Relaxed surfaces of Ti3SiC (Pm-3m)

Miller indices refer to the conventional cell with roughly a = 4.1 Å. A slab's termination, or an adsorbate's site, needn't be the most stable one. Unless it was free, the lattice is the bulk crystal's, which may come from another functional.

A (100) slab (3 C, 3 Si and 9 Ti atoms), relaxed in r2SCAN with the first 8 atoms held:
15
Lattice="4.1133 0 0 0 4.1133 0 0 0 24.9834" pbc="T T F"
C 2.057 2.057 5.923
Ti 2.057 0 6.355
Ti 0 2.057 6.355
Si 0 0 8.114
Ti 2.057 2.057 8.171
Ti 2.057 0 10.213
Ti 0 2.057 10.213
C 2.057 2.057 10.213
Si 0 0 12.253
Ti 2.057 2.057 12.27
Ti 2.057 0 14.166
Ti 0 2.057 14.166
C 2.057 2.057 14.376
Si 0 0 16.159
Ti 2.057 2.057 16.319

A (100) slab with H added as an adsorbate (12 C, 1 H, 12 Si and 36 Ti atoms), relaxed in r2SCAN with the first 28 atoms held:
61
Lattice="8.2267 0 0 0 8.2267 0 0 0 24.9834" pbc="T T F"
Ti 2.057 2.057 6.161
Ti 6.17 2.057 6.161
Ti 2.057 6.17 6.161
Ti 6.17 6.17 6.161
Si 0 0 6.319
Si 4.113 0 6.319
Si 0 4.113 6.319
Si 4.113 4.113 6.319
C 2.057 2.057 8.105
C 6.17 2.057 8.105
C 2.057 6.17 8.105
C 6.17 6.17 8.105
Ti 2.057 0 8.31
Ti 6.17 0 8.31
Ti 0 2.057 8.31
Ti 4.113 2.057 8.31
Ti 2.057 4.113 8.31
Ti 6.17 4.113 8.31
Ti 0 6.17 8.31
Ti 4.113 6.17 8.31
Si 0 0 10.213
Si 4.113 0 10.213
Ti 2.057 2.057 10.213
Ti 6.17 2.057 10.213
Si 0 4.113 10.213
Si 4.113 4.113 10.213
Ti 2.057 6.17 10.213
Ti 6.17 6.17 10.213
Ti 2.001 0 12.062
Ti 6.225 0 12.062
Ti 0 2.001 12.062
Ti 0 6.225 12.062
C 2.067 2.067 12.293
C 6.16 2.067 12.293
C 2.067 6.16 12.293
C 6.16 6.16 12.293
Ti 4.113 1.996 12.427
Ti 1.996 4.113 12.427
Ti 6.231 4.113 12.427
Ti 4.113 6.231 12.427
Ti 1.849 1.849 14.316
Ti 6.378 1.849 14.316
Si 4.113 4.113 14.266
Ti 1.849 6.378 14.316
Ti 6.378 6.378 14.316
Si 0 0 14.441
Si 4.113 0 14.353
Si 0 4.113 14.353
Ti 4.113 2.043 15.959
Ti 2.043 4.113 15.959
Ti 6.184 4.113 15.959
Ti 4.113 6.184 15.959
Ti 2.064 0 16.387
Ti 6.162 0 16.387
Ti 0 2.064 16.387
Ti 0 6.162 16.387
C 2.101 2.101 16.555
C 6.126 2.101 16.555
C 2.101 6.126 16.555
C 6.126 6.126 16.555
H 0 0 17.135

A (100) slab with H added as an adsorbate (12 C, 1 H, 12 Si and 36 Ti atoms), relaxed in r2SCAN with the first 28 atoms held:
61
Lattice="8.2267 0 0 0 8.2267 0 0 0 24.9834" pbc="T T F"
Ti 2.057 2.057 6.161
Ti 6.17 2.057 6.161
Ti 2.057 6.17 6.161
Ti 6.17 6.17 6.161
Si 0 0 6.319
Si 4.113 0 6.319
Si 0 4.113 6.319
Si 4.113 4.113 6.319
C 2.057 2.057 8.105
C 6.17 2.057 8.105
C 2.057 6.17 8.105
C 6.17 6.17 8.105
Ti 2.057 0 8.31
Ti 6.17 0 8.31
Ti 0 2.057 8.31
Ti 4.113 2.057 8.31
Ti 2.057 4.113 8.31
Ti 6.17 4.113 8.31
Ti 0 6.17 8.31
Ti 4.113 6.17 8.31
Si 0 0 10.213
Si 4.113 0 10.213
Ti 2.057 2.057 10.213
Ti 6.17 2.057 10.213
Si 0 4.113 10.213
Si 4.113 4.113 10.213
Ti 2.057 6.17 10.213
Ti 6.17 6.17 10.213
Ti 2.01 0 12.042
Ti 6.214 -0.001 12.023
Ti 0 2.01 12.042
Ti -0.001 6.214 12.023
C 2.058 2.058 12.318
C 6.165 2.061 12.298
C 2.061 6.165 12.298
C 6.167 6.167 12.302
Ti 4.11 1.998 12.418
Ti 1.998 4.11 12.418
Ti 6.217 4.113 12.417
Ti 4.113 6.217 12.417
Ti 6.366 1.835 14.311
Si 4.105 4.105 14.255
Ti 1.835 6.366 14.311
Ti 6.384 6.384 14.313
Ti 1.85 1.85 14.351
Si 8.222 4.122 14.36
Si 4.122 8.222 14.36
Si 8.224 8.224 14.739
Ti 4.13 2.054 15.946
Ti 2.054 4.13 15.946
Ti 6.168 4.116 15.945
Ti 4.116 6.168 15.945
Ti 8.177 2.131 16.333
Ti 2.131 8.177 16.333
Ti 8.225 6.117 16.399
Ti 6.117 8.225 16.399
C 6.115 2.1 16.549
C 2.1 6.115 16.549
C 2.123 2.123 16.622
C 6.128 6.128 16.551
H 1.674 1.674 17.57

A (100) slab (12 C, 12 Si and 36 Ti atoms), relaxed in r2SCAN with the first 28 atoms held:
60
Lattice="8.2267 0 0 0 8.2267 0 0 0 24.9834" pbc="T T F"
Ti 2.057 2.057 6.161
Ti 6.17 2.057 6.161
Ti 2.057 6.17 6.161
Ti 6.17 6.17 6.161
Si 0 0 6.319
Si 4.113 0 6.319
Si 0 4.113 6.319
Si 4.113 4.113 6.319
C 2.057 2.057 8.105
C 6.17 2.057 8.105
C 2.057 6.17 8.105
C 6.17 6.17 8.105
Ti 2.057 0 8.31
Ti 6.17 0 8.31
Ti 0 2.057 8.31
Ti 4.113 2.057 8.31
Ti 2.057 4.113 8.31
Ti 6.17 4.113 8.31
Ti 0 6.17 8.31
Ti 4.113 6.17 8.31
Si 0 0 10.213
Si 4.113 0 10.213
Ti 2.057 2.057 10.213
Ti 6.17 2.057 10.213
Si 0 4.113 10.213
Si 4.113 4.113 10.213
Ti 2.057 6.17 10.213
Ti 6.17 6.17 10.213
Ti 2.014 0 12.029
Ti 6.213 0 12.029
Ti 0 2.014 12.029
Ti 0 6.213 12.029
C 2.059 2.059 12.303
C 6.167 2.059 12.303
C 2.059 6.167 12.303
C 6.167 6.167 12.303
Ti 4.113 2.006 12.424
Ti 2.006 4.113 12.424
Ti 6.22 4.113 12.424
Ti 4.113 6.22 12.424
Ti 1.842 1.842 14.318
Ti 6.385 1.842 14.318
Si 4.113 4.113 14.259
Ti 1.842 6.385 14.318
Ti 6.385 6.385 14.318
Si 4.113 0 14.363
Si 0 4.113 14.363
Si 0 0 14.739
Ti 4.113 2.051 15.954
Ti 2.051 4.113 15.954
Ti 6.175 4.113 15.954
Ti 4.113 6.175 15.954
Ti 2.094 0 16.404
Ti 6.133 0 16.404
Ti 0 2.094 16.404
Ti 0 6.133 16.404
C 2.1 2.1 16.556
C 6.126 2.1 16.556
C 2.1 6.126 16.556
C 6.126 6.126 16.556
